Relaxed structures: Fd-3m C(100) on Fd-3m Ge(100)

5 cells of C(100) on 2 of Ge(100), with [031] along [001]; the film is strained by +0.5% and +0.5% in the plane and −0.1% along its normal. The learned potential PET-MAD placed the film on the substrate, for up to three pairs of terminations. DFT then relaxed up to 6 Å on each side of the interface, with the rest of the substrate held and the rest of the film rigid, and the same atoms of each slab alone.

The interface (C80Ge32H14), relaxed in r2SCAN+rVV10:
126
Lattice="4.0008 4.0008 0 -4.0008 4.0008 0 0 0 51.2" pbc="T T F"
H -1.188 2.007 6.788
H 1.194 2.016 6.783
H -1.188 6.008 6.788
H 1.194 6.016 6.783
Ge 0.005 2.009 7.728
Ge 0.005 6.01 7.728
Ge 0.003 0.008 9.105
Ge 0.003 4.009 9.105
Ge -1.997 4.005 10.514
Ge 2.004 4.005 10.514
Ge -2 2.005 11.935
Ge 2.001 2.005 11.935
Ge 0 2 13.352
Ge 0 6.001 13.352
Ge 0 0 14.766
Ge 0 4.001 14.766
Ge -2 4.001 16.181
Ge 2 4.001 16.181
Ge -2 2 17.595
Ge 2 2 17.595
Ge 0 2 19.01
Ge 0 6.001 19.01
Ge 0 0 20.424
Ge 0 4.001 20.424
Ge -2 4.001 21.839
Ge 2 4.001 21.839
Ge -2 2 23.253
Ge 2 2 23.253
Ge 0.005 5.958 24.645
Ge 0.001 2.036 24.726
Ge -0.435 4.059 26.099
Ge 0.019 7.941 26.111
Ge 1.773 3.986 27.092
Ge -2.778 3.882 28.442
Ge 1.383 2.326 28.818
Ge 2.159 5.689 28.799
C -0.258 2.066 30.072
C 0.11 7.531 30.206
C 2.542 2.975 30.262
C -0.586 4.622 30.32
C 0.925 5.134 30.261
C 0.08 0.862 30.994
C -0.611 3.263 30.981
C 1.744 4.056 31.075
C -1.35 5.685 31.091
C 0.842 6.455 31.071
C -1.872 2.885 31.875
C -2.644 5.249 31.881
C 0.58 3.607 31.971
C 2.914 4.524 31.961
C -0.244 6.075 32.061
C -1.466 1.692 32.825
C 0.951 2.436 32.832
C -2.257 4.069 32.795
C 0.159 4.849 32.873
C -0.663 7.289 32.871
C -0.258 2.065 33.721
C 2.144 2.866 33.736
C -3.452 3.677 33.726
C -1.056 4.458 33.724
C 1.35 5.269 33.737
C 0.146 0.866 34.618
C -0.655 3.267 34.618
C 1.746 4.067 34.618
C -1.455 5.667 34.618
C 0.946 6.467 34.618
C -1.855 2.867 35.507
C 0.546 3.667 35.507
C 2.946 4.467 35.507
C -2.655 5.267 35.507
C -0.255 6.067 35.507
C -1.455 1.666 36.396
C 0.946 2.466 36.396
C -2.255 4.067 36.396
C 0.145 4.867 36.396
C -0.655 7.268 36.396
C -0.255 2.066 37.285
C 2.146 2.867 37.285
C -3.455 3.667 37.285
C -1.055 4.467 37.285
C 1.346 5.267 37.285
C 0.146 0.866 38.174
C -0.655 3.267 38.174
C 1.746 4.067 38.174
C -1.455 5.667 38.174
C 0.946 6.467 38.174
C -1.855 2.867 39.063
C 0.546 3.667 39.063
C 2.946 4.467 39.063
C -2.655 5.267 39.063
C -0.255 6.067 39.063
C -1.456 1.666 39.948
C 0.945 2.466 39.948
C -2.256 4.067 39.948
C 0.145 4.867 39.948
C -0.655 7.267 39.948
C -0.255 2.067 40.835
C 2.145 2.867 40.835
C -3.456 3.667 40.835
C -1.055 4.467 40.835
C 1.345 5.268 40.835
C 0.143 0.866 41.717
C -0.657 3.266 41.717
C 1.743 4.066 41.717
C -1.458 5.667 41.717
C 0.943 6.467 41.717
C -1.861 2.866 42.615
C 0.54 3.666 42.615
C 2.94 4.466 42.615
C -2.661 5.266 42.615
C -0.26 6.067 42.615
C -1.315 1.714 43.449
C 1.086 2.514 43.449
C -2.115 4.115 43.449
C 0.286 4.915 43.449
C -0.515 7.315 43.449
H -0.358 2.03 43.701
H 2.042 2.83 43.701
H -3.559 3.63 43.701
H -1.158 4.431 43.701
H 1.242 5.231 43.701
H 0.703 2.392 44.463
H 3.104 3.192 44.463
H -2.498 3.993 44.463
H -0.097 4.793 44.463
H 2.304 5.593 44.463

The strained slab of Fd-3m C(100) alone (C80H10), relaxed in r2SCAN+rVV10:
90
Lattice="4.0008 4.0008 0 -4.0008 4.0008 0 0 0 28" pbc="T T F"
C -1.139 4.485 6.84
C -0.75 1.958 7.035
C 2.78 3.087 7.022
C 1.943 5.514 7.022
C 0.084 7.533 7.03
C -0.637 3.357 7.644
C 0.116 0.897 7.702
C 1.914 4.147 7.698
C -1.296 5.697 7.658
C 1.01 6.523 7.705
C 0.639 3.71 8.524
C -2.608 5.329 8.528
C -1.841 3.001 8.647
C 3.016 4.522 8.74
C -0.138 6.041 8.652
C 1.021 2.522 9.441
C -1.397 1.746 9.544
C -2.199 4.163 9.501
C 0.235 4.883 9.502
C -0.568 7.298 9.546
C -0.181 2.135 10.388
C 2.218 2.909 10.39
C -3.382 3.725 10.412
C -0.98 4.521 10.393
C 1.415 5.318 10.409
C 0.218 0.921 11.287
C -0.582 3.322 11.287
C 1.818 4.122 11.287
C -1.382 5.722 11.287
C 1.018 6.522 11.287
C -1.782 2.922 12.176
C 0.618 3.722 12.176
C 3.019 4.522 12.176
C -2.583 5.322 12.176
C -0.182 6.122 12.176
C -1.382 1.721 13.065
C 1.018 2.522 13.065
C -2.183 4.122 13.065
C 0.218 4.922 13.065
C -0.582 7.323 13.065
C -0.182 2.121 13.954
C 2.218 2.922 13.954
C -3.383 3.722 13.954
C -0.982 4.522 13.954
C 1.418 5.322 13.954
C 0.218 0.921 14.843
C -0.582 3.322 14.843
C 1.818 4.122 14.843
C -1.382 5.722 14.843
C 1.018 6.522 14.843
C -1.782 2.922 15.732
C 0.618 3.722 15.732
C 3.019 4.522 15.732
C -2.583 5.322 15.732
C -0.182 6.122 15.732
C -1.383 1.721 16.617
C 1.018 2.521 16.617
C -2.183 4.122 16.617
C 0.217 4.922 16.617
C -0.583 7.322 16.617
C -0.183 2.122 17.504
C 2.218 2.922 17.504
C -3.383 3.722 17.504
C -0.983 4.522 17.504
C 1.418 5.323 17.504
C 0.215 0.921 18.386
C -0.585 3.321 18.386
C 1.815 4.122 18.386
C -1.385 5.722 18.386
C 1.015 6.522 18.386
C -1.788 2.921 19.285
C 0.612 3.721 19.285
C 3.013 4.521 19.285
C -2.588 5.321 19.285
C -0.188 6.122 19.285
C -1.242 1.769 20.118
C 1.158 2.569 20.118
C -2.042 4.17 20.118
C 0.358 4.97 20.118
C -0.442 7.37 20.118
H -0.286 2.085 20.37
H 2.115 2.885 20.37
H -3.486 3.685 20.37
H -1.086 4.486 20.37
H 1.315 5.286 20.37
H -1.625 1.647 21.132
H 0.776 2.447 21.132
H 3.176 3.247 21.132
H -2.425 4.048 21.132
H -0.024 4.848 21.132
